Relaxed structures: P-3m1 Sc2C(01-11) on Pnma YScO3(100)

4 cells of Sc2C(01-11) on 2 of YScO3(100), with [10-1-1] along [010]; the film is strained by +3.8% and −2.2% in the plane and −0.4% along its normal. The learned potential PET-MAD placed the film on the substrate, for up to three pairs of terminations. DFT then relaxed up to 6 Å on each side of the interface, with the rest of the substrate held and the rest of the film rigid, and the same atoms of each slab alone.

The interface (20 C, 84 O, 68 Sc and 28 Y atoms), relaxed in r2SCAN+rVV10:
200
Lattice="0 7.8883 0 -10.8338 0 0 0 0 44.8" pbc="T T F"
O -7.402 0.138 6.994
O -1.985 0.138 6.994
O -7.402 3.809 6.993
O -1.985 3.809 6.993
O -10.26 1.974 7.441
O -4.843 1.974 7.441
Y -8.038 5.918 7.667
Y -2.621 5.918 7.667
Sc -5.587 3.831 7.849
Sc -0.17 3.831 7.849
Sc -5.586 0.116 7.85
Sc -0.169 0.116 7.85
Y -8.18 1.975 8.004
Y -2.763 1.975 8.004
O -5.923 5.918 8.004
O -0.506 5.918 8.004
O -9.261 4.487 8.949
O -3.844 4.487 8.949
O -9.26 7.346 8.949
O -3.843 7.346 8.949
O -6.433 0.506 9.598
O -1.016 0.506 9.598
O -6.435 3.435 9.596
O -1.018 3.435 9.596
O -8.845 1.973 10.271
O -3.428 1.973 10.271
Y -10.686 5.917 10.265
Y -5.269 5.917 10.265
Sc -8.161 0.02 10.634
Sc -2.744 0.02 10.634
Sc -8.161 3.925 10.634
Sc -2.744 3.925 10.634
O -7.448 5.917 10.881
O -2.031 5.917 10.881
Y -5.531 1.973 11.025
Y -0.114 1.973 11.025
O -9.79 4.484 11.779
O -4.373 4.484 11.779
O -9.788 7.349 11.78
O -4.371 7.349 11.78
O -7.1 0.532 12.391
O -1.683 0.532 12.391
O -7.1 3.413 12.391
O -1.683 3.413 12.391
Y -8.228 5.916 13.129
Y -2.811 5.916 13.129
O -10.132 1.972 13.166
O -4.715 1.972 13.166
Sc -5.417 0 13.492
Sc 0 0 13.492
Sc -5.417 3.944 13.492
Sc 0 3.944 13.492
O -6.119 5.916 13.818
O -0.702 5.916 13.818
Y -8.023 1.972 13.856
Y -2.606 1.972 13.856
O -9.151 4.476 14.594
O -3.734 4.476 14.594
O -9.151 7.357 14.594
O -3.734 7.357 14.594
O -6.442 0.532 15.248
O -1.025 0.532 15.248
O -6.442 3.413 15.248
O -1.025 3.413 15.248
O -8.827 1.972 16.024
O -3.41 1.972 16.024
Y -10.731 5.916 15.986
Y -5.314 5.916 15.986
Sc -8.125 0 16.35
Sc -2.708 0 16.35
Sc -8.125 3.944 16.35
Sc -2.708 3.944 16.35
Y -5.519 1.972 16.713
Y -0.103 1.972 16.713
O -7.423 5.916 16.676
O -2.006 5.916 16.676
O -9.809 4.476 17.451
O -4.392 4.476 17.451
O -9.809 7.357 17.451
O -4.392 7.357 17.451
O -7.1 0.532 18.105
O -1.683 0.532 18.105
O -7.1 3.413 18.105
O -1.683 3.413 18.105
Y -8.228 5.916 18.843
Y -2.811 5.916 18.843
O -10.132 1.972 18.881
O -4.715 1.972 18.881
Sc -5.417 0 19.207
Sc 0 0 19.207
Sc -5.417 3.944 19.207
Sc 0 3.944 19.207
O -6.119 5.916 19.533
O -0.702 5.916 19.533
Y -8.023 1.972 19.571
Y -2.606 1.972 19.571
O -9.151 4.476 20.309
O -3.734 4.476 20.309
O -9.151 7.357 20.309
O -3.734 7.357 20.309
O -1.047 0.459 20.948
O -6.467 0.636 20.894
O -1.063 3.322 20.916
O -6.453 3.486 20.942
Y -5.304 5.814 21.707
Y -10.711 5.994 21.694
O -3.411 1.945 21.83
O -8.786 1.995 21.835
Sc -2.694 3.922 22.05
Sc -8.07 7.866 22.035
Sc -8.13 4.01 22.074
Sc -2.726 7.871 22.073
Y -0.117 1.864 22.391
Y -5.575 2.109 22.436
O -1.989 5.899 22.352
O -7.405 5.941 22.461
O -4.421 4.32 23.145
O -9.808 4.548 23.137
O -9.799 7.445 23.139
O -4.344 7.213 23.192
O -6.884 0.559 23.651
O -6.955 3.436 23.712
O -1.678 0.523 23.829
O -1.664 3.518 23.815
O -10.306 1.981 24.51
Y -2.627 5.877 24.496
Y -8.417 6.003 24.663
Sc -10.77 3.897 24.848
Y -8.154 1.918 24.851
Sc -5.363 7.735 24.856
Sc -0.065 0.107 25.139
O -5.092 1.948 25.19
Y -2.864 2.118 25.166
Sc -5.538 4.126 25.158
O -0.394 5.899 25.323
O -6.295 6.044 25.45
O -8.837 3.977 25.628
O -8.931 0.007 25.678
O -3.601 4.372 25.713
O -3.48 7.552 25.747
Sc -5.394 1.839 27.367
Sc -0.063 5.769 27.401
C -0.499 0.103 27.52
Sc -8.275 3.821 27.527
C -5.947 3.937 27.546
Sc -2.779 7.754 27.581
Sc -8.998 0.233 27.743
C -3.132 2.04 27.678
Sc -6.432 6.179 27.693
Sc -3.57 4.249 27.763
C -8.656 5.93 27.812
Sc -0.876 2.307 27.952
Sc -5.956 3.948 29.834
Sc -3.274 1.978 29.919
Sc -0.514 7.861 29.864
Sc -8.674 5.906 29.959
C -9.138 0.244 30.137
C -3.731 4.168 30.131
C -6.422 6.139 30.121
C -1.016 2.187 30.15
Sc -6.871 0.488 30.361
Sc -9.578 2.453 30.4
Sc -1.48 4.459 30.388
Sc -4.191 6.406 30.364
Sc -9.27 0.116 32.366
Sc -1.144 2.088 32.366
Sc -3.853 4.06 32.366
Sc -6.561 6.032 32.366
C -6.984 0.354 32.654
C -9.692 2.326 32.654
C -1.567 4.298 32.654
C -4.275 6.27 32.654
Sc -4.703 0.589 32.943
Sc -7.411 2.561 32.943
Sc -10.12 4.533 32.943
Sc -1.994 6.505 32.943
Sc -7.084 0.233 34.934
Sc -9.793 2.205 34.934
Sc -1.667 4.177 34.934
Sc -4.376 6.149 34.934
C -4.825 0.488 35.178
C -7.533 2.46 35.178
C -10.242 4.432 35.178
C -2.116 6.404 35.178
Sc -2.556 0.766 35.356
Sc -5.264 2.738 35.356
Sc -7.973 4.71 35.356
Sc -10.681 6.682 35.356
Sc -4.87 0.463 37.417
Sc -7.579 2.435 37.417
Sc -10.287 4.407 37.417
Sc -2.162 6.38 37.417
C -2.592 0.724 37.585
C -5.3 2.696 37.585
C -8.008 4.669 37.585
C -10.717 6.641 37.585
Sc -0.413 0.862 37.841
Sc -3.122 2.834 37.841
Sc -5.83 4.806 37.841
Sc -8.539 6.778 37.841

The strained slab of P-3m1 Sc2C(01-11) alone (20 C and 40 Sc atoms), relaxed in r2SCAN+rVV10:
60
Lattice="0 7.8883 0 -10.8338 0 0 0 0 24" pbc="T T F"
Sc -5.394 1.835 6.852
Sc -8.102 3.807 6.852
Sc -10.81 5.78 6.851
Sc -2.685 7.752 6.852
C -0.502 0.021 7.08
C -3.211 1.993 7.08
C -5.919 3.965 7.08
C -8.628 5.937 7.08
Sc -9.069 0.31 7.223
Sc -0.944 2.282 7.223
Sc -3.652 4.254 7.223
Sc -6.361 6.226 7.223
Sc -0.552 0.006 9.292
Sc -3.26 1.978 9.292
Sc -5.969 3.95 9.292
Sc -8.677 5.922 9.292
C -9.135 0.269 9.471
C -1.01 2.241 9.471
C -3.718 4.213 9.471
C -6.427 6.186 9.471
Sc -6.881 0.543 9.717
Sc -9.59 2.515 9.717
Sc -1.464 4.487 9.717
Sc -4.173 6.459 9.717
Sc -9.258 0.175 11.715
Sc -1.133 2.147 11.715
Sc -3.841 4.119 11.715
Sc -6.55 6.091 11.715
C -6.972 0.413 12.002
C -9.681 2.385 12.002
C -1.555 4.357 12.002
C -4.264 6.329 12.002
Sc -4.691 0.648 12.292
Sc -7.399 2.62 12.292
Sc -10.108 4.592 12.292
Sc -1.982 6.564 12.292
Sc -7.072 0.292 14.283
Sc -9.781 2.264 14.283
Sc -1.656 4.236 14.283
Sc -4.364 6.208 14.283
C -4.813 0.547 14.527
C -7.521 2.519 14.527
C -10.23 4.491 14.527
C -2.104 6.463 14.527
Sc -2.544 0.825 14.704
Sc -5.253 2.797 14.704
Sc -7.961 4.769 14.704
Sc -10.669 6.741 14.704
Sc -4.859 0.522 16.765
Sc -7.567 2.494 16.765
Sc -10.275 4.467 16.765
Sc -2.15 6.439 16.765
C -2.58 0.783 16.934
C -5.288 2.756 16.934
C -7.997 4.728 16.934
C -10.705 6.7 16.934
Sc -0.402 0.921 17.19
Sc -3.11 2.893 17.19
Sc -5.818 4.865 17.19
Sc -8.527 6.838 17.19
